Relaxed structures: P-6m2 NbN(10-10) on Fm-3m Au(111)

5 cells of NbN(10-10) on 6 of Au(111), with [0001] along [10-1]; the film is strained by +2.5% and +1.2% in the plane and −0.9% along its normal. The learned potential PET-MAD placed the film on the substrate, for up to three pairs of terminations. DFT then relaxed up to 6 Å on each side of the interface, with the rest of the substrate held and the rest of the film rigid, and the same atoms of each slab alone.

The interface (30 Au, 25 N and 25 Nb atoms), relaxed in r2SCAN+rVV10:
80
Lattice="2.9074 0 0 0 15.107 0 0 0 35.84" pbc="T T F"
Au 0.002 1.676 6.673
Au 1.455 4.194 6.673
Au 0.002 6.712 6.673
Au 1.455 9.229 6.673
Au 0.002 11.747 6.673
Au 1.455 14.265 6.673
Au 1.454 2.514 9.101
Au 0 5.032 9.101
Au 1.454 7.55 9.101
Au 0 10.067 9.101
Au 1.454 12.585 9.101
Au 0 15.103 9.101
Au 1.454 0.839 11.472
Au 0 3.357 11.472
Au 1.454 5.875 11.472
Au 0 8.393 11.472
Au 1.454 10.911 11.472
Au 0 13.428 11.472
Au 1.473 9.201 13.758
Au 0.018 11.779 13.751
Au 1.396 14.302 13.831
Au 0.043 1.677 13.893
Au 1.404 4.171 13.901
Au 0.063 6.681 13.875
Au 0.079 10.115 16.055
Au 1.482 12.511 16.12
Au 2.698 5.145 16.249
Au 1.596 7.713 16.211
Au 2.737 14.991 16.235
Au 1.635 2.5 16.251
N 2.119 2.356 18.436
N 2.176 5.353 18.438
N 2.107 8.366 18.44
N 2.185 14.46 18.437
N 2.132 11.425 18.459
Nb 0.699 0.838 19.045
Nb 0.695 3.858 19.044
Nb 0.685 6.881 19.042
Nb 0.673 9.909 19.026
Nb 0.7 12.919 19.036
N 2.141 9.898 20.747
N 2.151 0.843 20.756
N 2.146 3.859 20.755
N 2.139 6.877 20.754
N 2.143 12.931 20.754
Nb 0.694 2.35 21.592
Nb 0.689 5.369 21.591
Nb 0.688 8.391 21.586
Nb 0.689 11.414 21.584
Nb 0.693 14.437 21.589
N 2.144 2.349 23.277
N 2.144 5.371 23.277
N 2.144 8.392 23.277
N 2.144 11.414 23.277
N 2.144 14.435 23.277
Nb 0.69 0.839 24.115
Nb 0.69 3.86 24.115
Nb 0.69 6.881 24.115
Nb 0.69 9.903 24.115
Nb 0.69 12.924 24.115
N 2.141 0.839 25.803
N 2.141 3.86 25.803
N 2.141 6.882 25.803
N 2.141 9.903 25.803
N 2.141 12.924 25.803
Nb 0.69 2.349 26.655
Nb 0.69 5.37 26.655
Nb 0.69 8.392 26.655
Nb 0.69 11.413 26.655
Nb 0.69 14.435 26.655
N 2.142 2.347 28.348
N 2.142 5.368 28.348
N 2.142 8.389 28.348
N 2.142 11.411 28.348
N 2.142 14.432 28.348
Nb 0.69 0.837 29.123
Nb 0.69 3.858 29.123
Nb 0.69 6.88 29.123
Nb 0.69 9.901 29.123
Nb 0.69 12.922 29.123

The strained slab of P-6m2 NbN(10-10) alone (25 N and 25 Nb atoms), relaxed in r2SCAN+rVV10:
50
Lattice="2.9074 0 0 0 15.107 0 0 0 24" pbc="T T F"
N 2.154 2.349 6.69
N 2.154 5.37 6.69
N 2.154 8.392 6.69
N 2.154 11.413 6.69
N 2.154 14.434 6.69
Nb 0.701 0.838 7.256
Nb 0.701 3.859 7.256
Nb 0.701 6.881 7.256
Nb 0.701 9.902 7.256
Nb 0.701 12.924 7.256
N 2.154 0.838 9.015
N 2.154 3.859 9.015
N 2.154 6.881 9.015
N 2.154 9.902 9.015
N 2.154 12.924 9.015
Nb 0.701 2.349 9.835
Nb 0.701 5.37 9.835
Nb 0.701 8.391 9.835
Nb 0.701 11.413 9.835
Nb 0.701 14.434 9.835
N 2.154 2.349 11.528
N 2.154 5.37 11.528
N 2.154 8.391 11.528
N 2.154 11.413 11.528
N 2.154 14.434 11.528
Nb 0.7 0.838 12.366
Nb 0.7 3.859 12.366
Nb 0.7 6.881 12.366
Nb 0.7 9.902 12.366
Nb 0.7 12.924 12.366
N 2.151 0.838 14.054
N 2.151 3.86 14.054
N 2.151 6.881 14.054
N 2.151 9.902 14.054
N 2.151 12.924 14.054
Nb 0.7 2.348 14.905
Nb 0.7 5.37 14.905
Nb 0.7 8.391 14.905
Nb 0.7 11.413 14.905
Nb 0.7 14.434 14.905
N 2.152 2.346 16.598
N 2.152 5.367 16.598
N 2.152 8.389 16.598
N 2.152 11.41 16.598
N 2.152 14.431 16.598
Nb 0.7 0.836 17.374
Nb 0.7 3.857 17.374
Nb 0.7 6.879 17.374
Nb 0.7 9.9 17.374
Nb 0.7 12.922 17.374
